Relaxed structures from a DFT study of Ti on Ru's site at the prismatic ⟨a⟩ edge dislocation in Ru (P63/mmc)

They can include metastable forms and reference structures, such as a clean host or a free molecule. Learned potentials proposed many of the starting structures, and made any amorphous part.

The defect in the dipole's cell (Ru647Ti), relaxed in PBEsol with the first 422 atoms held:
648
Lattice="36.5623 0 0 1.2785 27.9945 0 0 0 8.4954" pbc="T T T"
Ru 33.139 1.44 0.001
Ru 16.396 1.511 0.001
Ru 13.59 1.647 0.001
Ru 35.95 1.571 0.001
Ru 2.203 1.706 0.001
Ru 5.069 1.844 0.001
Ru 10.767 1.772 0.001
Ru 7.897 1.909 0.001
Ru 20.654 3.629 0.001
Ru 28.887 3.576 0.001
Ru 17.89 3.741 0.001
Ru 31.65 3.666 0.001
Ru 34.426 3.784 0.001
Ru 0.657 3.914 0.001
Ru 15.121 3.865 0.001
Ru 12.313 3.998 0.001
Ru 3.474 4.056 0.001
Ru 9.509 4.143 0.001
Ru 6.395 4.243 0.001
Ru 22.066 5.915 0.001
Ru 24.777 5.869 0.001
Ru 27.488 5.876 0.001
Ru 30.207 5.932 0.001
Ru 19.352 6 0.001
Ru 32.933 6.026 0.001
Ru 16.627 6.112 0.001
Ru 35.669 6.143 0.001
Ru 13.882 6.231 0.001
Ru 1.887 6.271 0.001
Ru 4.671 6.44 0
Ru 8.126 6.424 0.002
Ru 11.076 6.373 0.001
Ru 23.445 8.224 0.001
Ru 26.122 8.202 0.002
Ru 28.802 8.229 0.001
Ru 20.774 8.295 0.001
Ru 31.477 8.304 0.001
Ru 18.115 8.397 0.001
Ru 34.137 8.417 0.001
Ru 15.479 8.521 0.001
Ru 36.764 8.554 0.001
Ru 2.775 8.739 0.001
Ru 12.884 8.674 0.001
Ru 5.314 8.927 0
Ru 10.343 8.872 0.001
Ru 7.816 8.973 0
Ru 24.787 10.545 0.002
Ru 27.44 10.544 0.001
Ru 22.142 10.601 0.001
Ru 30.089 10.6 0.002
Ru 19.509 10.702 0.001
Ru 32.725 10.705 0.001
Ru 16.89 10.828 0.001
Ru 35.343 10.842 0.001
Ru 1.378 11.002 0.001
Ru 14.286 10.968 0.001
Ru 11.699 11.111 0
Ru 3.963 11.15 0
Ru 9.12 11.232 0
Ru 6.54 11.268 0
Ru 18.256 13.143 0.001
Ru 33.964 13.14 0.001
Ru 15.657 13.281 0.001
Ru 36.562 13.297 0.001
Ru 2.6 13.446 0.001
Ru 13.059 13.422 0.001
Ru 10.453 13.534 0
Ru 5.211 13.555 0
Ru 7.834 13.588 0
Ru 17.01 15.596 0.001
Ru 35.2 15.591 0.001
Ru 1.245 15.732 0.001
Ru 14.404 15.726 0.001
Ru 3.868 15.844 0.001
Ru 11.784 15.834 0.001
Ru 6.508 15.903 0
Ru 9.151 15.898 0
Ru 15.769 18.034 0.001
Ru 36.43 18.025 0.001
Ru 2.503 18.141 0.001
Ru 13.133 18.141 0.001
Ru 5.159 18.216 0.001
Ru 7.822 18.243 0
Ru 10.483 18.217 0.001
Ru 1.092 20.422 0.001
Ru 14.523 20.439 0.001
Ru 3.776 20.514 0.001
Ru 11.845 20.524 0.001
Ru 6.469 20.566 0.001
Ru 9.158 20.57 0.001
Ru 2.343 22.786 0.001
Ru 13.249 22.813 0.001
Ru 5.077 22.868 0.001
Ru 7.804 22.904 0.001
Ru 10.526 22.884 0.001
Ru 37.432 25.022 0.001
Ru 3.651 25.136 0.001
Ru 14.694 25.067 0.001
Ru 6.417 25.216 0.001
Ru 9.171 25.229 0.001
Ru 11.925 25.176 0.001
Ru 35.924 27.229 0.001
Ru 16.175 27.292 0.001
Ru 2.173 27.36 0.001
Ru 13.38 27.418 0.001
Ru 4.981 27.483 0.001
Ru 10.567 27.534 0.001
Ru 7.786 27.562 0.001
Ru 14.957 0.839 2.125
Ru 34.579 0.771 2.125
Ru 0.827 0.902 2.125
Ru 3.659 1.037 2.125
Ru 12.157 0.965 2.125
Ru 6.496 1.134 2.125
Ru 9.307 1.102 2.125
Ru 19.245 2.928 2.125
Ru 30.288 2.863 2.125
Ru 16.472 3.05 2.125
Ru 33.07 2.978 2.125
Ru 35.86 3.106 2.125
Ru 2.108 3.243 2.125
Ru 13.678 3.187 2.125
Ru 10.872 3.315 2.124
Ru 4.968 3.399 2.125
Ru 7.934 3.515 2.124
Ru 23.413 5.112 2.125
Ru 26.134 5.093 2.125
Ru 28.861 5.13 2.125
Ru 20.689 5.183 2.125
Ru 31.595 5.213 2.125
Ru 17.957 5.288 2.125
Ru 34.339 5.323 2.125
Ru 0.541 5.446 2.125
Ru 15.217 5.404 2.125
Ru 12.43 5.527 2.125
Ru 3.346 5.568 2.125
Ru 6.318 5.638 2.125
Ru 9.603 5.611 2.124
Ru 24.779 7.427 2.125
Ru 27.469 7.432 2.125
Ru 22.092 7.472 2.125
Ru 30.161 7.484 2.125
Ru 19.414 7.556 2.125
Ru 32.845 7.577 2.125
Ru 16.748 7.666 2.125
Ru 35.508 7.695 2.125
Ru 1.57 7.84 2.125
Ru 14.112 7.795 2.125
Ru 4.108 8.04 2.125
Ru 6.596 8.019 2.122
Ru 11.534 7.96 2.124
Ru 9.025 8.075 2.125
Ru 23.453 9.779 2.125
Ru 26.115 9.755 2.125
Ru 28.778 9.782 2.125
Ru 20.803 9.855 2.125
Ru 31.433 9.858 2.125
Ru 18.169 9.961 2.125
Ru 34.069 9.974 2.125
Ru 15.552 10.085 2.125
Ru 36.681 10.11 2.125
Ru 12.957 10.219 2.124
Ru 2.706 10.267 2.124
Ru 5.28 10.43 2.124
Ru 10.38 10.374 2.124
Ru 7.823 10.495 2.124
Ru 19.533 12.269 2.125
Ru 32.691 12.267 2.125
Ru 16.926 12.399 2.125
Ru 35.298 12.409 2.125
Ru 14.328 12.541 2.125
Ru 1.331 12.571 2.125
Ru 3.927 12.704 2.124
Ru 11.735 12.678 2.124
Ru 6.529 12.803 2.124
Ru 9.135 12.777 2.124
Ru 15.679 14.852 2.125
Ru 36.534 14.86 2.125
Ru 2.579 14.997 2.124
Ru 13.073 14.981 2.124
Ru 5.198 15.096 2.124
Ru 7.83 15.126 2.124
Ru 10.457 15.081 2.124
Ru 1.212 17.295 2.125
Ru 14.427 17.294 2.125
Ru 3.847 17.399 2.124
Ru 11.796 17.395 2.124
Ru 6.497 17.454 2.124
Ru 9.149 17.451 2.124
Ru 2.46 19.695 2.125
Ru 13.163 19.7 2.124
Ru 5.136 19.769 2.124
Ru 7.815 19.795 2.124
Ru 10.493 19.772 2.124
Ru 1.005 21.973 2.125
Ru 14.585 21.995 2.125
Ru 3.73 22.066 2.125
Ru 6.45 22.121 2.124
Ru 9.16 22.127 2.124
Ru 11.872 22.081 2.124
Ru 2.289 24.333 2.125
Ru 5.052 24.422 2.124
Ru 10.537 24.442 2.125
Ru 13.284 24.367 2.125
Ru 7.796 24.463 2.124
Ru 14.748 26.611 2.125
Ru 37.363 26.559 2.125
Ru 3.606 26.682 2.125
Ru 11.949 26.733 2.125
Ru 6.4 26.777 2.125
Ru 9.174 26.795 2.124
Ru 33.139 1.44 4.249
Ru 16.396 1.511 4.249
Ru 13.59 1.647 4.249
Ru 35.95 1.571 4.249
Ru 2.203 1.706 4.249
Ru 5.069 1.844 4.248
Ru 10.767 1.772 4.249
Ru 7.897 1.909 4.248
Ru 20.654 3.629 4.249
Ru 28.887 3.576 4.249
Ru 17.89 3.741 4.249
Ru 31.65 3.666 4.249
Ru 34.426 3.784 4.249
Ru 0.657 3.914 4.249
Ru 15.121 3.864 4.249
Ru 12.313 3.998 4.249
Ru 3.474 4.056 4.248
Ru 9.509 4.143 4.249
Ru 6.395 4.243 4.249
Ru 22.066 5.915 4.249
Ru 24.777 5.869 4.249
Ru 27.488 5.876 4.249
Ru 30.207 5.932 4.249
Ru 19.352 6 4.249
Ru 32.933 6.026 4.249
Ru 16.627 6.112 4.249
Ru 35.669 6.143 4.249
Ru 13.882 6.231 4.248
Ru 1.887 6.271 4.248
Ru 4.671 6.439 4.248
Ru 8.126 6.424 4.25
Ru 11.076 6.373 4.249
Ru 23.445 8.224 4.249
Ru 26.122 8.202 4.249
Ru 28.802 8.229 4.249
Ru 20.774 8.295 4.249
Ru 31.477 8.304 4.249
Ru 18.115 8.397 4.249
Ru 34.137 8.417 4.249
Ru 15.479 8.521 4.249
Ru 36.764 8.554 4.249
Ru 2.775 8.739 4.248
Ru 12.884 8.674 4.248
Ru 5.314 8.927 4.248
Ru 10.343 8.872 4.249
Ru 7.816 8.973 4.247
Ru 24.787 10.545 4.249
Ru 27.44 10.544 4.249
Ru 22.142 10.601 4.249
Ru 30.089 10.6 4.249
Ru 19.509 10.702 4.249
Ru 32.725 10.705 4.249
Ru 16.89 10.828 4.249
Ru 35.343 10.842 4.249
Ru 1.378 11.002 4.248
Ru 14.286 10.968 4.249
Ru 11.699 11.111 4.248
Ru 3.963 11.15 4.248
Ru 9.12 11.232 4.248
Ru 6.54 11.268 4.248
Ru 18.256 13.143 4.249
Ru 33.964 13.14 4.249
Ru 15.657 13.281 4.249
Ru 36.562 13.297 4.249
Ru 2.6 13.446 4.248
Ru 13.059 13.422 4.248
Ru 10.453 13.534 4.248
Ru 5.211 13.555 4.248
Ru 7.834 13.588 4.248
Ru 17.01 15.596 4.249
Ru 35.2 15.591 4.249
Ru 1.245 15.732 4.248
Ru 14.404 15.726 4.248
Ru 3.868 15.844 4.248
Ru 11.784 15.834 4.248
Ru 6.508 15.903 4.248
Ru 9.151 15.898 4.248
Ru 15.769 18.034 4.249
Ru 36.43 18.025 4.249
Ru 2.503 18.141 4.248
Ru 13.133 18.141 4.248
Ru 5.159 18.216 4.248
Ru 7.822 18.243 4.248
Ru 10.483 18.217 4.248
Ru 1.092 20.422 4.249
Ru 14.523 20.439 4.248
Ru 3.776 20.514 4.248
Ru 11.845 20.524 4.248
Ru 6.469 20.566 4.248
Ru 9.158 20.57 4.248
Ru 2.343 22.786 4.249
Ru 13.249 22.813 4.248
Ru 5.077 22.868 4.248
Ru 7.804 22.904 4.248
Ru 10.526 22.884 4.248
Ru 37.432 25.022 4.249
Ru 3.651 25.136 4.249
Ru 14.694 25.067 4.249
Ru 6.417 25.216 4.248
Ru 9.171 25.229 4.248
Ru 11.925 25.176 4.248
Ru 35.924 27.229 4.249
Ru 16.175 27.292 4.249
Ru 2.173 27.36 4.249
Ru 13.38 27.418 4.249
Ru 4.981 27.483 4.249
Ru 10.567 27.534 4.248
Ru 7.786 27.562 4.248
Ru 14.957 0.839 6.372
Ru 34.579 0.771 6.373
Ru 0.827 0.902 6.372
Ru 3.659 1.037 6.372
Ru 12.157 0.965 6.373
Ru 6.496 1.134 6.372
Ru 9.307 1.102 6.372
Ru 19.245 2.928 6.373
Ru 30.288 2.863 6.373
Ru 16.472 3.05 6.373
Ru 33.07 2.978 6.373
Ru 35.86 3.106 6.372
Ru 2.108 3.243 6.372
Ru 13.678 3.187 6.373
Ru 10.872 3.315 6.372
Ru 4.968 3.399 6.372
Ru 7.934 3.515 6.372
Ru 23.413 5.112 6.373
Ru 26.134 5.093 6.373
Ru 28.861 5.13 6.373
Ru 20.689 5.183 6.373
Ru 31.595 5.213 6.373
Ru 17.957 5.288 6.373
Ru 34.339 5.323 6.372
Ru 0.541 5.446 6.372
Ru 15.217 5.404 6.373
Ru 12.43 5.527 6.373
Ru 3.346 5.568 6.373
Ru 6.318 5.638 6.373
Ru 9.602 5.611 6.372
Ru 24.779 7.427 6.373
Ru 27.469 7.432 6.373
Ru 22.092 7.472 6.373
Ru 30.161 7.484 6.373
Ru 19.414 7.556 6.373
Ru 32.845 7.577 6.372
Ru 16.748 7.666 6.373
Ru 35.508 7.695 6.373
Ru 1.57 7.84 6.373
Ru 14.112 7.795 6.372
Ru 4.108 8.04 6.372
Ru 6.596 8.019 6.37
Ru 11.534 7.96 6.372
Ru 9.025 8.075 6.372
Ru 23.453 9.779 6.373
Ru 26.115 9.755 6.373
Ru 28.778 9.782 6.373
Ru 20.803 9.855 6.373
Ru 31.433 9.858 6.373
Ru 18.169 9.961 6.373
Ru 34.069 9.974 6.373
Ru 15.552 10.085 6.372
Ru 36.681 10.11 6.372
Ru 12.957 10.219 6.372
Ru 2.706 10.267 6.372
Ru 5.28 10.43 6.371
Ru 10.38 10.374 6.372
Ru 7.823 10.495 6.371
Ru 19.533 12.269 6.373
Ru 32.691 12.267 6.373
Ru 16.926 12.399 6.372
Ru 35.298 12.409 6.372
Ru 14.328 12.541 6.372
Ru 1.331 12.571 6.372
Ru 3.927 12.704 6.372
Ru 11.735 12.678 6.372
Ru 6.529 12.803 6.371
Ru 9.135 12.777 6.371
Ru 15.679 14.852 6.372
Ru 36.534 14.86 6.372
Ru 2.579 14.997 6.372
Ru 13.073 14.981 6.372
Ru 5.198 15.096 6.371
Ru 7.83 15.126 6.372
Ru 10.457 15.081 6.371
Ru 1.212 17.295 6.372
Ru 14.427 17.294 6.372
Ru 3.847 17.399 6.372
Ru 11.796 17.395 6.372
Ru 6.497 17.454 6.372
Ru 9.149 17.451 6.372
Ru 2.46 19.695 6.372
Ru 13.163 19.7 6.372
Ru 5.136 19.769 6.372
Ru 7.815 19.795 6.372
Ru 10.493 19.772 6.372
Ru 1.005 21.973 6.372
Ru 14.585 21.995 6.372
Ru 3.73 22.066 6.372
Ru 6.45 22.121 6.372
Ru 9.16 22.127 6.372
Ru 11.872 22.081 6.372
Ru 2.289 24.333 6.372
Ru 5.052 24.422 6.372
Ru 10.537 24.442 6.372
Ru 13.284 24.367 6.372
Ru 7.796 24.463 6.372
Ru 14.748 26.611 6.372
Ru 37.363 26.559 6.372
Ru 3.606 26.682 6.372
Ru 11.949 26.733 6.372
Ru 6.4 26.777 6.372
Ru 9.174 26.795 6.372
Ru 21.999 1.245 0.002
Ru 24.768 1.186 0.002
Ru 27.536 1.209 0.002
Ru 30.336 1.32 0.001
Ru 19.194 1.384 0
Ru 23.402 3.546 0.001
Ru 26.141 3.527 0.001
Ru 23.478 12.916 0.001
Ru 26.106 12.873 0.001
Ru 28.738 12.907 0.001
Ru 20.864 13.015 0.001
Ru 31.355 13.005 0.001
Ru 24.799 15.222 0.002
Ru 27.405 15.203 0.002
Ru 22.199 15.32 0.002
Ru 30.008 15.303 0.002
Ru 32.602 15.431 0.001
Ru 19.608 15.451 0.001
Ru 26.105 17.503 0
Ru 31.229 17.738 0.001
Ru 20.972 17.77 0.001
Ru 18.381 17.907 0.001
Ru 33.816 17.888 0.001
Ru 24.898 19.941 0.04
Ru 22.384 20.034 0.002
Ru 27.319 19.978 0.012
Ru 19.812 20.2 0.004
Ru 32.369 20.167 0
Ru 17.182 20.327 0.001
Ru 34.995 20.302 0.001
Ru 24.227 22.321 0.015
Ru 27.821 22.288 0.017
Ru 30.653 22.434 0
Ru 21.464 22.47 0.003
Ru 18.698 22.59 0.001
Ru 33.433 22.555 0.002
Ru 15.974 22.709 0.001
Ru 36.172 22.677 0.002
Ru 29.03 24.623 0.011
Ru 23.038 24.681 0.004
Ru 20.246 24.811 0
Ru 31.858 24.763 0.001
Ru 17.458 24.948 0.001
Ru 34.657 24.9 0.002
Ru 24.649 26.852 0
Ru 21.774 27.026 0.003
Ru 30.303 26.967 0.006
Ru 33.123 27.103 0.001
Ru 18.976 27.16 0.002
Ru 23.384 0.436 2.125
Ru 26.147 0.413 2.126
Ru 28.964 0.517 2.125
Ru 20.56 0.574 2.125
Ru 31.768 0.643 2.125
Ru 17.765 0.706 2.125
Ru 22.018 2.81 2.125
Ru 24.769 2.758 2.125
Ru 27.519 2.774 2.125
Ru 24.786 12.1 2.125
Ru 27.43 12.097 2.125
Ru 22.152 12.162 2.125
Ru 30.067 12.157 2.125
Ru 26.101 14.414 2.126
Ru 28.725 14.448 2.125
Ru 23.482 14.462 2.125
Ru 20.876 14.571 2.125
Ru 31.335 14.556 2.125
Ru 18.278 14.712 2.125
Ru 33.934 14.705 2.125
Ru 27.393 16.737 2.126
Ru 24.81 16.766 2.125
Ru 22.234 16.884 2.125
Ru 29.968 16.859 2.126
Ru 19.645 17.022 2.125
Ru 32.557 16.996 2.125
Ru 17.044 17.165 2.125
Ru 35.156 17.157 2.125
Ru 26.119 19.028 2.126
Ru 23.581 19.121 2.125
Ru 28.616 19.08 2.126
Ru 21.041 19.319 2.126
Ru 31.157 19.277 2.125
Ru 33.735 19.446 2.125
Ru 18.449 19.47 2.125
Ru 15.819 19.596 2.125
Ru 36.363 19.58 2.125
Ru 29.413 21.531 2.125
Ru 22.761 21.596 2.125
Ru 25.791 21.59 2.125
Ru 32.096 21.739 2.125
Ru 20.028 21.768 2.125
Ru 17.294 21.88 2.125
Ru 34.854 21.852 2.125
Ru 27.628 23.728 2.125
Ru 24.388 23.832 2.124
Ru 21.608 24.001 2.124
Ru 30.493 23.954 2.125
Ru 18.802 24.133 2.125
Ru 33.309 24.089 2.125
Ru 36.083 24.216 2.125
Ru 16.043 24.255 2.125
Ru 26.052 26.019 2.126
Ru 23.173 26.215 2.125
Ru 28.88 26.154 2.125
Ru 20.34 26.349 2.125
Ru 31.759 26.298 2.125
Ru 34.56 26.434 2.125
Ru 17.539 26.488 2.125
Ru 21.999 1.245 4.248
Ru 24.767 1.186 4.249
Ru 27.537 1.209 4.248
Ru 30.336 1.32 4.249
Ru 23.403 3.547 4.249
Ru 26.141 3.527 4.249
Ru 23.478 12.916 4.25
Ru 26.106 12.873 4.249
Ru 20.864 13.015 4.25
Ru 31.355 13.005 4.25
Ru 24.799 15.222 4.249
Ru 27.405 15.203 4.25
Ru 22.199 15.32 4.249
Ru 30.008 15.303 4.249
Ru 32.602 15.431 4.249
Ru 19.608 15.451 4.249
Ru 31.229 17.738 4.25
Ru 20.972 17.77 4.25
Ru 18.381 17.907 4.25
Ru 33.816 17.888 4.249
Ru 24.898 19.942 4.21
Ru 22.384 20.034 4.249
Ru 27.319 19.978 4.24
Ru 19.812 20.2 4.246
Ru 32.369 20.167 4.25
Ru 17.182 20.327 4.249
Ru 34.995 20.302 4.249
Ru 24.228 22.322 4.237
Ru 27.821 22.287 4.232
Ru 30.652 22.435 4.25
Ru 21.464 22.47 4.247
Ru 18.698 22.59 4.248
Ru 33.433 22.555 4.249
Ru 15.974 22.709 4.248
Ru 36.171 22.677 4.249
Ru 29.029 24.623 4.239
Ru 23.038 24.68 4.247
Ru 20.247 24.811 4.249
Ru 31.858 24.763 4.25
Ru 17.458 24.948 4.248
Ru 34.656 24.9 4.248
Ru 21.774 27.026 4.248
Ru 30.303 26.967 4.244
Ru 33.123 27.103 4.249
Ru 18.976 27.16 4.248
Ru 19.194 1.384 4.25
Ru 28.738 12.907 4.25
Ru 26.104 17.503 4.252
Ru 23.551 17.623 4.254
Ru 28.65 17.585 4.253
Ru 29.826 19.966 4.251
Ru 26.045 24.361 4.27
Ru 27.437 26.831 4.252
Ru 24.649 26.852 4.251
Ru 23.385 0.436 6.373
Ru 26.147 0.415 6.373
Ru 28.963 0.513 6.373
Ru 20.564 0.567 6.373
Ru 31.769 0.643 6.373
Ru 17.764 0.705 6.372
Ru 22.017 2.81 6.373
Ru 24.769 2.757 6.373
Ru 27.521 2.774 6.373
Ru 24.786 12.101 6.373
Ru 27.429 12.098 6.373
Ru 22.153 12.162 6.373
Ru 30.067 12.157 6.373
Ru 26.101 14.414 6.373
Ru 23.484 14.466 6.373
Ru 28.722 14.454 6.373
Ru 20.877 14.574 6.373
Ru 31.333 14.558 6.373
Ru 18.278 14.712 6.373
Ru 33.934 14.705 6.373
Ru 27.39 16.743 6.373
Ru 24.809 16.765 6.373
Ru 22.233 16.891 6.373
Ru 29.967 16.865 6.373
Ru 19.644 17.021 6.373
Ru 32.557 16.997 6.373
Ru 17.044 17.165 6.373
Ru 35.155 17.157 6.373
Ru 23.593 19.145 6.373
Ru 26.096 19.075 6.373
Ru 28.6 19.102 6.373
Ru 21.042 19.321 6.373
Ru 31.153 19.277 6.373
Ru 33.734 19.446 6.373
Ru 18.45 19.472 6.373
Ru 15.819 19.596 6.372
Ru 36.363 19.58 6.373
Ru 29.41 21.542 6.373
Ru 22.72 21.586 6.372
Ti 25.984 21.692 6.373
Ru 32.102 21.739 6.373
Ru 20.028 21.769 6.373
Ru 17.293 21.88 6.373
Ru 34.854 21.853 6.373
Ru 24.379 23.807 6.373
Ru 27.697 23.755 6.373
Ru 21.612 23.999 6.373
Ru 30.484 23.958 6.373
Ru 18.8 24.132 6.372
Ru 33.314 24.09 6.373
Ru 36.081 24.216 6.373
Ru 16.045 24.255 6.372
Ru 26.048 26.017 6.373
Ru 23.168 26.212 6.372
Ru 28.904 26.164 6.373
Ru 31.756 26.3 6.373
Ru 20.337 26.351 6.373
Ru 34.562 26.434 6.373
Ru 17.539 26.487 6.372
Ru 23.551 17.624 8.493
Ru 28.65 17.585 8.494
Ru 29.826 19.966 8.494
Ru 26.043 24.361 8.477
Ru 27.437 26.831 8.494
